Relaxed structures: amorphous SiO2/HfO2 with an oxide layer of 50% B and 50% Ge

Each slab has the added oxide between SiO2 below and HfO2 above. Learned potentials melted, quenched and relaxed it. DFT then relaxed only its middle, for up to 12 steps.

A slab (B4Ge4Hf24O110Si24), relaxed in r2SCAN:
166
Lattice="10.5 0 0 0 10.5 0 0 0 29" pbc="T T F"
O 3.78 10.468 5.276
O 1.109 0.936 5.355
O 6.567 9.819 5.535
O 9.047 0.356 5.565
O 8.426 7.992 5.693
Si 2.573 0.771 6.036
Si 8.095 9.594 6.067
Si 10.237 1.318 6.19
O 10.096 2.97 6.2
O 6.473 6.124 6.192
Si 5.128 10.182 6.2
O 3.135 2.263 6.374
O 8.878 5.301 6.439
Si 7.968 6.648 6.549
O 5.051 3.951 6.719
O 5.435 1.147 6.882
O 4.681 8.892 7.085
Si 4.541 2.48 7.17
Si 9.962 4.317 7.162
Si 5.628 5.337 7.343
O 0.673 5.413 7.442
O 2.347 10.496 7.471
O 10.433 0.871 7.744
O 8.275 9.634 7.68
O 2.32 7.533 7.86
O 4.578 6.407 7.95
O 7.896 7.128 8.118
Si 3.906 7.888 8.099
Si 0.96 6.769 8.335
O 10.276 7.886 8.323
O 6.603 4.826 8.541
Si 1.273 0.52 8.575
O 9.624 3.639 8.609
Si 8.754 8.41 8.632
O 4.354 2.448 8.777
O 1.798 1.957 9.12
O 2.842 4.277 9.625
Si 3.099 2.694 9.705
O 4.265 8.172 9.705
O 1.121 6.229 9.878
O 1.067 10.138 9.896
Si 6.972 5.212 10.045
Si 8.955 4.043 10.078
O 8.572 5.657 10.114
O 8.611 8.764 10.176
O 7.386 3.665 10.504
Si 2.183 5.304 10.676
O 5.918 6.21 10.731
Si 4.602 7.184 10.987
O 3.507 2.138 11.15
O 9.783 3.57 11.335
O 3.333 6.234 11.277
Si 1.035 0.126 11.466
Si 8.733 9.279 11.692
O 0.889 1.702 11.751
O 5.155 0.275 11.921
O 1.628 4.37 11.871
O 7.504 10.31 11.888
O 10.203 9.904 12.019
O 2.519 10.318 12.086
Si 3.715 0.945 12.208
Si 0.567 3.209 12.207
O 4.856 7.848 12.447
B 6.355 0.145 12.574
O 8.585 8.053 12.757
O 3.616 1.746 13.622
O 8.231 2.186 13.795
O 0.371 3.218 13.813
O 6.369 0.335 13.914
Hf 5.158 7.165 14.292
Si 8.315 8.303 14.336
O 4.435 5.121 14.548
O 6.755 8.166 14.657
Ge 7.849 0.751 14.814
Ge 9.476 2.931 14.775
O 2.008 5.316 14.781
O 8.825 9.761 14.781
O 6.818 5.575 14.9
B 3.077 4.714 14.975
O 9.038 7.105 15.226
Ge 3.38 1.77 15.31
O 6.125 2.806 15.507
O 9.051 4.411 15.629
O 1.995 0.767 15.673
Ge 5.653 4.431 15.654
Si 8.236 5.784 15.741
O 9.497 1.521 15.819
O 3.385 3.504 15.848
O 4.241 7.655 15.89
O 4.67 0.967 16.2
O 7.101 0.877 16.462
B 5.944 1.744 16.484
B 1.777 10.438 16.733
O 5.463 5.033 17.3
O 7.812 6.186 17.268
O 2.781 9.66 17.359
O 0.614 10.441 17.419
O 0.718 7.808 17.713
Hf 9.268 0.939 17.799
O 5.606 2.239 17.838
O 2.919 5.902 17.832
Hf 3.837 7.775 17.841
O 0.133 2.718 17.908
O 8.325 2.805 17.993
O 8.595 9.385 17.965
O 2.972 2.268 18.066
Hf 9.308 7.489 18.073
O 5.312 9.338 18.133
Hf 3.789 4.085 18.212
O 10.098 5.415 18.194
Hf 4.139 0.582 18.34
Si 9.469 3.904 18.604
Hf 6.58 5.864 19.161
Hf 1.38 6.105 19.23
Hf 1.18 9.348 19.243
Hf 6.904 9.467 19.346
O 7.803 0.776 19.368
Hf 1.383 2.269 19.421
Hf 6.818 2.539 19.446
O 5.04 7.099 19.38
O 7.923 4.385 19.549
O 7.678 7.541 19.488
O 2.521 7.839 19.511
O 2.531 0.401 19.605
O 2.302 4.214 19.562
O 10.427 0.634 19.73
O 5.22 4.09 19.737
O 5.352 0.692 19.903
O 10.357 7.655 19.886
O 10.34 3.765 19.976
O 1.096 2.347 21.47
O 6.349 2.348 21.475
O 1.099 5.844 21.468
O 6.349 5.849 21.476
O 1.098 9.345 21.47
O 6.352 9.345 21.474
O 9.069 2.349 21.663
O 3.824 2.35 21.672
O 3.822 5.851 21.67
O 9.072 5.851 21.663
O 9.073 9.349 21.664
O 3.821 9.352 21.672
Hf 10.186 4.099 21.95
Hf 4.938 0.6 21.963
Hf 10.187 0.6 21.951
Hf 4.938 4.102 21.96
Hf 4.936 7.602 21.962
Hf 10.188 7.6 21.951
Hf 2.35 2.349 23.056
Hf 7.603 2.347 23.058
Hf 2.35 5.847 23.056
Hf 7.605 5.85 23.057
Hf 2.348 9.348 23.057
Hf 7.606 9.346 23.058
O 1.057 0.599 23.425
O 6.311 0.598 23.432
O 1.057 4.1 23.424
O 6.31 4.102 23.433
O 1.056 7.599 23.425
O 6.31 7.604 23.432
O 3.497 0.6 23.487
O 8.753 0.598 23.479
O 3.498 4.1 23.484
O 8.751 4.1 23.476
O 3.496 7.6 23.485
O 8.753 7.598 23.48

A slab (B4Ge4Hf24O110Si24), relaxed in r2SCAN:
166
Lattice="10.5 0 0 0 10.5 0 0 0 29" pbc="T T F"
O 0.8 4.905 5.296
O 2.121 7.28 5.28
O 0.813 2.128 5.642
O 3.674 9.359 5.586
O 4.831 1.484 5.69
O 10.127 7.461 5.651
O 3.021 3.514 5.757
Si 0.868 6.426 5.864
O 6.137 9.443 5.921
Si 1.425 3.586 6.045
O 0.05 10.174 6.054
Si 4.831 10.38 6.164
Si 3.241 7.932 6.252
Si 4.372 2.923 6.446
O 5.405 4.219 6.43
O 4.287 6.705 6.437
Si 9.913 8.779 6.605
O 6.742 6.724 6.673
Si 0.687 0.964 6.792
O 8.355 8.876 6.835
Si 6.857 8.357 6.917
Si 5.452 5.758 7.043
O 2.126 0.716 7.534
O 1.055 6.288 7.483
O 1.073 3.748 7.62
O 2.691 8.242 7.77
O 4.603 10.493 7.756
O 10.264 1.556 8.015
O 4.023 2.496 7.989
O 0.096 8.623 8.067
Si 3.498 0.993 8.387
Si 1.317 7.613 8.373
O 6.269 8.581 8.403
O 5.309 5.519 8.65
Si 0.381 2.865 8.774
O 1.55 2.488 9.804
O 9.654 3.332 9.76
O 1.444 7.367 9.934
O 3.489 0.88 9.979
Si 6.374 8.681 10.007
Si 5.608 5.831 10.227
O 7.672 9.598 10.332
O 6.535 7.136 10.429
O 0.126 9.545 10.721
Si 2.712 2.034 10.813
O 5.059 9.134 10.836
O 4.153 5.861 10.957
O 6.484 4.809 11.129
O 3.633 3.301 11.155
Si 1.162 8.37 11.174
Si 9.44 2.792 11.299
Ge 9.051 9.979 11.316
O 9.125 1.206 11.44
O 2.538 9.026 11.639
Si 3.597 4.713 11.96
O 2.174 1.308 12.128
O 0.266 3.224 12.1
O 8.317 3.555 12.127
Si 4.079 9.122 12.138
O 0.384 7.435 12.241
Si 7.517 4.914 12.388
O 2.078 5.07 12.418
O 8.478 6.251 12.424
O 8.801 8.942 12.752
Si 9.429 7.449 12.932
O 4.435 10.401 13.052
Si 1.09 4.053 13.191
O 4.218 7.829 13.162
B 1.656 1.619 13.336
O 4.398 4.549 13.324
O 0.901 0.652 13.913
O 1.886 2.849 13.946
O 6.851 4.832 13.861
O 5.781 2.412 14.148
O 0.107 4.918 14.143
Si 5.52 3.987 14.338
O 9.887 7.187 14.534
Hf 5.294 0.602 14.701
Si 3.689 7.919 14.703
O 2.172 8.475 14.796
B 0.079 6.007 14.926
B 0.102 0.753 15.017
O 10.035 1.943 15.356
O 6.892 10.172 15.446
O 3.792 6.56 15.536
O 4.711 8.947 15.48
O 10.396 10.136 15.755
O 5.074 4.3 15.855
Hf 0.674 8.382 16.041
O 0.711 6.176 16.1
O 4.162 1.056 16.233
O 7.539 7.497 16.195
Ge 6.288 8.739 16.345
B 9.463 2.133 16.587
O 8.146 2.018 16.817
Hf 4.479 5.686 17.117
O 1.892 8 17.624
O 10.319 2.425 17.671
O 5.561 7.415 17.656
O 9.735 7.74 17.753
Hf 7.832 6.417 17.862
O 6.094 9.829 17.871
O 6.326 4.992 17.986
O 2.003 0.182 18.102
Hf 3.915 1.073 18.141
O 9.509 5.152 18.081
O 2.666 5.259 18.08
Hf 0.772 6.253 18.249
O 9.484 0.038 18.337
Hf 7.475 0.878 18.32
O 5.691 1.981 18.635
Ge 0.519 0.964 18.757
O 2.923 2.619 18.79
O 7.638 7.644 19.402
O 7.95 2.422 19.547
Hf 9.583 3.585 19.493
Hf 6.253 3.724 19.54
Hf 5.703 8.588 19.513
Hf 2.374 8.816 19.468
Hf 9.432 8.835 19.523
Ge 2.661 4.119 19.578
O 3.981 7.651 19.715
O 0.712 7.531 19.839
O 4.181 10.191 19.768
O 0.969 4.796 19.872
O 0.455 2.172 20.007
O 4.327 4.65 19.983
O 7.854 4.89 20.044
O 0.676 10.057 20.048
O 7.654 10.111 19.998
O 2.498 3.727 21.623
O 5.995 3.729 21.625
O 9.497 3.723 21.628
O 2.497 8.975 21.639
O 5.996 8.976 21.64
O 9.496 8.972 21.638
O 2.498 1.001 21.827
O 6 1.001 21.829
O 9.498 0.996 21.832
O 2.497 6.253 21.824
O 6.003 6.253 21.829
O 9.5 6.251 21.825
Hf 0.748 5.138 22.109
Hf 4.248 5.141 22.109
Hf 7.75 5.139 22.113
Hf 0.749 10.387 22.123
Hf 4.248 10.388 22.123
Hf 7.747 10.386 22.125
Hf 2.499 2.477 23.209
Hf 5.999 2.477 23.21
Hf 9.499 2.472 23.211
Hf 2.499 7.72 23.219
Hf 6 7.722 23.22
Hf 9.5 7.719 23.219
O 0.749 1.329 23.641
O 4.249 1.33 23.64
O 7.749 1.328 23.645
O 0.751 3.767 23.58
O 4.245 3.769 23.58
O 7.744 3.766 23.582
O 0.748 6.573 23.64
O 4.248 6.574 23.639
O 7.754 6.573 23.643
O 0.749 9.014 23.595
O 4.247 9.014 23.595
O 7.744 9.013 23.596

A slab (B4Ge4Hf24O110Si24), relaxed in r2SCAN:
166
Lattice="10.5 0 0 0 10.5 0 0 0 29" pbc="T T F"
O 8.537 1.519 5.301
O 7.627 9.33 5.338
O 7.318 6.586 5.403
O 9.685 7.836 5.533
O 0.241 3.421 5.644
O 8.149 4.062 5.576
O 1.026 5.926 5.807
O 5.529 4.662 5.948
Si 7.677 0.293 6.032
Si 9.214 2.897 5.96
Si 8.112 7.9 5.968
Si 7.079 5.138 6.138
O 2.837 4.144 6.195
Si 1.261 4.443 6.445
Si 0.442 7.311 6.386
O 6.146 0.677 6.465
O 1.574 8.473 6.652
Si 4.309 4.074 6.874
O 4.557 2.524 7.186
O 8.451 0.153 7.45
O 9.367 2.627 7.558
O 7.882 7.853 7.589
O 7.405 5.312 7.729
Si 5.653 1.527 7.785
O 10.353 6.924 7.837
O 3.285 7.091 7.95
Si 2.449 8.462 8.035
O 0.984 4.418 8.065
Si 8.473 1.536 8.318
O 4.376 4.827 8.308
O 7.002 2.208 8.388
O 3.362 9.729 8.383
Si 7.291 6.694 8.578
O 5.745 7.101 8.726
Si 4.351 6.326 8.884
O 5.167 0.758 9.082
Si 0.176 7.468 9.328
O 1.545 8.309 9.359
O 9.226 0.942 9.65
Si 0.433 4.538 9.565
O 9.609 8.584 9.689
Si 4.127 10.249 9.748
O 7.815 6.493 10.049
O 9.508 3.873 10.072
O 0.352 6.072 10.136
O 7.5 9.674 10.297
Si 9.088 9.962 10.34
O 1.563 3.695 10.361
O 3.826 6.382 10.45
O 4.96 9.13 10.593
O 3.284 0.584 10.852
Si 6.394 9.231 11.372
Si 7.115 6.259 11.519
Si 8.939 3.895 11.594
O 5.756 5.368 11.643
O 9.859 10.001 11.747
O 7.908 2.654 11.804
Si 1.8 3.733 11.934
O 8.346 5.328 12.045
Si 4.185 5.849 11.98
O 6.791 7.781 12.026
Si 3.567 1.294 12.303
O 4.969 2.183 12.3
O 2.894 4.846 12.303
O 6.401 10.459 12.423
O 2.339 2.352 12.508
O 0.092 4.043 12.463
Ge 6.62 1.692 12.656
Si 10.109 10.213 13.325
O 4.296 6.615 13.402
O 3.48 0.229 13.505
O 10.487 1.279 13.552
O 0.775 9.336 14.024
O 8.66 10.031 14.042
O 8.526 4.225 14.229
Ge 10.203 4.574 14.226
O 7.123 1.789 14.298
O 6.811 5.854 14.519
O 0.257 6.109 14.696
B 0.077 1.661 14.912
O 0.502 3.197 14.923
Hf 2.429 10.01 14.993
Si 8.079 0.681 15.058
B 7.751 5.058 15.061
Hf 5.13 6.517 15.288
O 5.813 8.403 15.455
O 1.316 1.174 15.612
O 9.371 1.46 15.669
O 2.796 8.02 15.695
B 6.937 8.985 15.955
O 7.075 10.379 16.031
O 5.069 4.61 16.128
O 3.723 2.619 16.32
Hf 1.376 6.747 16.296
O 2.203 5.04 16.353
O 8.097 5.021 16.358
Hf 1.739 3.11 16.54
O 7.962 8.244 16.464
O 3.6 10.272 16.634
B 4.799 3.455 16.706
O 5.039 6.932 17.507
O 0.041 3.613 17.691
O 10.448 9.536 17.672
O 5.407 2.788 17.798
O 10.322 6.527 17.752
Hf 3.888 8.603 17.951
Hf 3.942 1.204 18.05
Hf 8.837 4.856 18.149
Hf 8.962 8.25 18.133
O 2.223 7.414 18.226
O 2.141 2.143 18.335
O 5.354 10.148 18.419
O 7.844 6.564 18.809
O 2.72 10.077 19.009
O 7.448 3.97 19.109
Hf 5.897 6.423 19.302
O 7.743 9.191 19.366
Hf 0.786 10.102 19.353
Hf 0.872 3.195 19.508
O 2.109 4.77 19.537
Hf 1.056 6.4 19.52
Ge 6.072 2.975 19.6
O 7.215 1.496 19.673
Ge 6.573 10.4 19.665
O 4.758 8.034 19.836
O 10.44 1.342 19.904
O 4.685 1.699 19.932
O 5.095 4.672 19.88
O 10.063 4.882 19.925
O 10.387 8.276 19.932
O 6.085 3.082 21.545
O 6.083 6.586 21.548
O 6.082 10.093 21.544
O 0.837 3.077 21.566
O 0.836 6.582 21.569
O 0.837 10.084 21.567
O 3.556 3.084 21.749
O 3.553 6.586 21.745
O 3.553 10.085 21.747
O 8.81 3.079 21.753
O 8.81 6.583 21.756
O 8.809 10.082 21.751
Hf 4.673 1.335 22.028
Hf 9.928 1.331 22.048
Hf 4.671 4.836 22.029
Hf 4.67 8.337 22.026
Hf 9.925 4.831 22.05
Hf 9.926 8.334 22.05
Hf 2.092 3.082 23.148
Hf 7.333 3.08 23.134
Hf 2.092 6.583 23.148
Hf 7.333 6.584 23.135
Hf 2.092 10.083 23.149
Hf 7.333 10.084 23.133
O 0.797 1.335 23.525
O 6.04 1.34 23.505
O 0.795 4.833 23.525
O 6.04 4.837 23.502
O 0.796 8.335 23.525
O 6.04 8.342 23.498
O 3.241 1.332 23.565
O 8.483 1.33 23.567
O 3.239 4.835 23.563
O 8.479 4.83 23.566
O 3.24 8.333 23.564
O 8.48 8.334 23.568

A slab (B4Ge4Hf24O110Si24), relaxed in r2SCAN:
166
Lattice="10.5 0 0 0 10.5 0 0 0 29" pbc="T T F"
O 0.289 7.352 5.357
O 8.168 8.371 5.356
O 7.539 0.433 5.516
O 5.524 9.154 5.487
O 8.546 5.795 5.565
O 2.95 8.216 5.562
O 7.878 3.098 5.891
Si 9.219 7.242 5.89
Si 7.068 9.426 5.957
O 3.415 0.221 6.218
Si 4.06 9.236 6.217
O 9.895 1.526 6.284
O 10.325 4.081 6.262
Si 1.636 7.568 6.284
Si 8.265 1.59 6.393
O 1.94 2.366 6.411
Si 8.732 4.411 6.384
Si 0.412 2.685 6.827
O 2.099 6.208 7.056
Si 2.875 1.327 7.262
O 9.375 7.399 7.508
O 1.203 8.597 7.473
O 7.112 9.356 7.589
O 4.313 8.902 7.768
O 4.19 2.051 7.907
O 8.316 4.594 7.928
O 7.849 1.303 7.972
O 9.588 9.929 8.221
Si 10.303 8.498 8.271
O 1.874 0.763 8.452
O 0.317 2.795 8.456
O 5.764 4.244 8.457
O 3.12 4.274 8.482
Si 2.657 5.803 8.531
Si 8.041 10.284 8.557
Si 4.426 3.384 8.81
O 3.954 6.67 8.987
Si 7.232 4.461 9.136
Si 4.295 8.219 9.196
Si 1.012 1.746 9.431
O 1.546 5.991 9.672
O 10.322 7.879 9.792
O 3.124 8.945 10
O 7.599 3.206 10.125
O 5.639 8.437 10.06
O 7.594 10.133 10.105
O 7.197 5.765 10.167
O 10.31 1.157 10.329
O 4.635 2.989 10.344
O 2.044 2.43 10.484
Si 0.739 6.902 10.72
O 5.21 0.478 10.843
Si 6.219 9.708 10.882
Si 4.963 1.94 11.502
Si 2.602 9.103 11.499
O 1.998 0.077 11.555
Si 7.654 3.05 11.747
O 1.521 7.925 11.669
Si 6.987 5.719 11.792
O 0.238 5.767 11.84
Si 10.077 1.227 11.93
Si 2.207 1.631 11.896
O 5.45 5.274 12.128
O 8.785 2.075 12.281
O 6.26 2.431 12.31
O 7.94 4.525 12.343
O 9.856 10.183 12.299
O 6.39 9.307 12.433
O 3.668 1.915 12.499
O 0.839 1.947 12.714
O 3.604 8.951 12.721
O 7.259 6.999 12.762
O 9.569 8.207 13.408
Ge 0.725 5.672 13.521
B 9.561 9.587 13.453
Si 6.333 8.119 13.554
Ge 5.088 5.296 13.851
O 3.556 4.512 14.045
O 4.977 7.158 13.998
O 1.747 6.908 14.148
O 9.638 6.04 14.382
B 9.36 7.396 14.454
Hf 3.152 8.286 14.538
O 9.269 10.321 14.564
O 0.921 4.367 14.712
O 6.305 4.844 14.959
O 6.676 8.79 14.96
O 1.823 9.609 15.261
O 2.719 1.549 15.376
Hf 2.728 3.478 15.542
O 4.105 9.949 15.486
O 9.077 7.771 15.718
B 2.807 0.182 15.83
Ge 9.001 9.512 16.079
O 8.205 3.22 16.34
Hf 10.157 5.455 16.39
O 3.097 7.383 16.54
O 4.282 4.102 16.66
Hf 5.751 9.734 16.72
Hf 6.669 4.418 16.935
O 7.742 10.022 17.103
B 9.094 2.737 17.232
O 1.852 4.769 17.198
O 10.292 9.772 17.234
O 2.543 0.083 17.251
O 10.26 3.581 17.341
Hf 1.514 8.631 17.279
O 5.498 0.985 17.441
O 8.493 5.595 17.451
O 5.703 6.162 17.539
O 0.295 6.905 17.547
Hf 3.715 5.794 17.608
O 9.061 1.683 18.012
O 5.446 8.7 18.349
O 6.262 3.422 18.585
Ge 1.034 3.892 18.61
O 2.01 2.528 18.75
O 8.764 8.416 19.048
O 2.021 8.928 19.041
Hf 9.091 10.43 18.983
Hf 2.251 0.495 19.196
Hf 9.24 6.602 19.218
Hf 5.819 1.627 19.268
Hf 5.795 7.09 19.39
O 4.058 6.037 19.548
O 0.345 5.118 19.643
O 0.344 0.342 19.838
O 7.34 0.455 19.81
O 4.101 0.637 19.844
O 7.436 5.988 19.808
O 2.216 1.74 21.476
O 5.712 1.737 21.474
O 9.215 1.734 21.474
O 2.208 6.988 21.47
O 5.715 6.985 21.472
O 9.217 6.985 21.472
O 2.213 4.462 21.665
O 5.715 4.46 21.666
O 9.215 4.457 21.661
O 2.215 9.713 21.666
O 5.714 9.71 21.664
O 9.215 9.709 21.663
Hf 0.466 0.33 21.957
Hf 3.965 0.33 21.958
Hf 7.465 0.327 21.956
Hf 0.464 5.579 21.954
Hf 3.964 5.577 21.953
Hf 7.466 5.576 21.954
Hf 2.214 2.994 23.058
Hf 5.714 2.992 23.057
Hf 9.215 2.993 23.056
Hf 2.213 8.242 23.054
Hf 5.714 8.242 23.054
Hf 9.215 8.242 23.055
O 0.465 1.702 23.429
O 3.965 1.703 23.431
O 7.464 1.701 23.426
O 0.464 6.951 23.428
O 3.96 6.952 23.421
O 7.466 6.951 23.424
O 0.462 4.144 23.483
O 3.964 4.144 23.483
O 7.466 4.143 23.484
O 0.463 9.393 23.484
O 3.965 9.392 23.483
O 7.464 9.392 23.483

A slab (B4Ge4Hf24O110Si24), relaxed in r2SCAN:
166
Lattice="10.5 0 0 0 10.5 0 0 0 29" pbc="T T F"
O 8.62 4.161 5.286
O 0.747 5.16 5.444
O 5.714 4.137 5.478
O 2.702 7.331 5.571
O 5.277 7.773 5.757
O 3.892 2.138 5.905
O 7.341 6.293 5.895
Si 7.195 4.681 5.956
Si 10.064 4.243 6.105
O 3.81 9.864 6.083
O 3.202 4.806 6.194
Si 2.022 5.938 6.16
Si 4.367 3.67 6.328
Si 3.845 8.242 6.325
O 0.061 2.708 6.454
O 7.486 8.92 6.543
Si 6.628 7.547 6.611
O 9.301 0.423 6.724
Si 3.911 0.792 6.864
Si 8.727 9.537 7.375
O 7.202 4.192 7.494
O 1.394 6.51 7.543
O 9.757 8.275 7.457
Si 9.943 1.676 7.579
O 9.688 4.899 7.556
O 2.667 0.768 7.874
O 5.21 1.019 7.859
O 4.679 3.568 7.918
O 3.847 7.892 7.929
O 6.277 7.185 8.178
Si 0.535 7.675 8.263
Si 8.517 4.153 8.414
O 8.979 2.593 8.53
O 1.433 8.998 8.507
O 0.371 0.977 8.71
Si 5.148 2.332 8.846
O 8.257 10.079 8.825
Si 1.675 0.043 8.911
Si 4.896 7.31 9.036
O 4.35 5.843 9.447
O 6.384 2.839 9.729
O 0.473 7.007 9.772
O 8.069 4.762 9.86
O 4.084 1.98 10.026
O 5.047 8.286 10.314
O 2.287 0.098 10.394
Si 8.372 10.359 10.407
Si 6.88 4.03 10.74
O 1.593 2.558 10.834
O 8.568 1.4 10.858
Si 2.838 1.53 10.909
O 9.634 9.488 10.92
Si 4.088 5.414 11.005
O 6.948 9.954 11.064
Si 1.273 6.695 11.172
O 5.691 5.003 11.315
O 2.921 6.595 11.28
Si 5.831 8.928 11.58
O 0.721 5.236 11.694
O 3.375 4.187 11.792
B 8.125 2.007 11.997
O 7.566 3.254 11.992
Ge 1.649 3.817 12.063
O 0.845 7.885 12.171
Si 10.313 9.112 12.347
O 6.528 7.712 12.375
O 3.262 1.317 12.498
O 4.812 9.71 12.581
O 0.607 10.36 12.989
O 8.23 1.333 13.182
O 9.075 8.569 13.274
Si 4.395 0.524 13.427
O 1.212 2.947 13.49
Ge 7.761 7.508 13.583
O 5.679 1.445 13.743
O 8.013 5.764 13.729
Hf 1.553 1.114 14.207
Si 7.171 1.216 14.404
O 3.418 0.312 14.723
O 7.191 10.238 15.018
O 5.774 4.445 15.094
O 6.813 7.436 15.174
Ge 7.115 5.568 15.252
O 7.62 2.294 15.53
O 1.781 7.83 15.502
O 3.245 3.73 15.637
O 0.467 10.46 15.598
O 9.272 8.098 15.862
Ge 0.367 8.703 15.996
O 1.5 2.14 16.126
Si 4.818 3.6 16.136
O 4.943 1.986 16.383
B 2.888 7.844 16.381
B 2.272 3.217 16.475
O 3.592 6.707 16.523
O 8.14 5.369 16.594
Hf 7.561 9.045 16.561
B 8.095 2.51 16.791
O 3.147 8.991 17.148
O 9.375 2.191 17.195
Hf 4.129 0.431 17.369
Hf 0.281 0.754 17.551
O 5.022 4.304 17.586
O 5.758 9.783 17.558
O 0.568 9.07 17.714
O 8.836 10.184 17.676
O 7.39 3.093 17.794
O 2.227 3.714 17.774
O 2.238 0.699 18.248
O 7.41 7.77 18.199
Hf 3.6 5.754 18.312
Hf 8.379 5.791 18.523
O 4.294 1.795 18.999
O 2.167 6.953 18.971
O 9.765 4.493 19.076
O 5.006 6.815 19.087
O 9.703 7.076 19.156
Hf 2.071 8.852 19.175
O 0.384 1.98 19.327
Hf 5.824 3.178 19.331
Hf 5.688 8.621 19.319
Hf 9.128 8.882 19.32
Hf 2.409 2.555 19.423
Hf 8.971 2.748 19.369
O 3.902 9.613 19.724
O 7.164 4.782 19.816
O 3.733 4.262 19.855
O 0.343 9.831 19.908
O 7.22 1.963 19.97
O 7.331 9.614 19.952
O 2.055 3.331 21.474
O 5.554 3.337 21.471
O 9.062 3.331 21.473
O 2.058 8.581 21.481
O 5.557 8.585 21.479
O 9.066 8.58 21.482
O 2.054 0.608 21.677
O 5.556 0.611 21.671
O 9.058 0.607 21.675
O 2.057 5.859 21.674
O 5.558 5.863 21.666
O 9.059 5.86 21.671
Hf 0.308 4.746 21.959
Hf 3.808 4.749 21.955
Hf 7.307 4.75 21.954
Hf 0.308 9.995 21.968
Hf 3.804 9.997 21.964
Hf 7.306 9.998 21.963
Hf 2.055 2.086 23.061
Hf 5.555 2.086 23.055
Hf 9.056 2.084 23.059
Hf 2.058 7.332 23.066
Hf 5.559 7.333 23.061
Hf 9.061 7.331 23.065
O 0.305 3.38 23.435
O 3.805 3.381 23.43
O 7.304 3.38 23.425
O 0.311 8.627 23.444
O 3.806 8.629 23.438
O 7.309 8.629 23.435
O 0.304 0.938 23.489
O 3.806 0.94 23.486
O 7.304 0.94 23.484
O 0.307 6.185 23.487
O 3.811 6.186 23.483
O 7.308 6.187 23.482
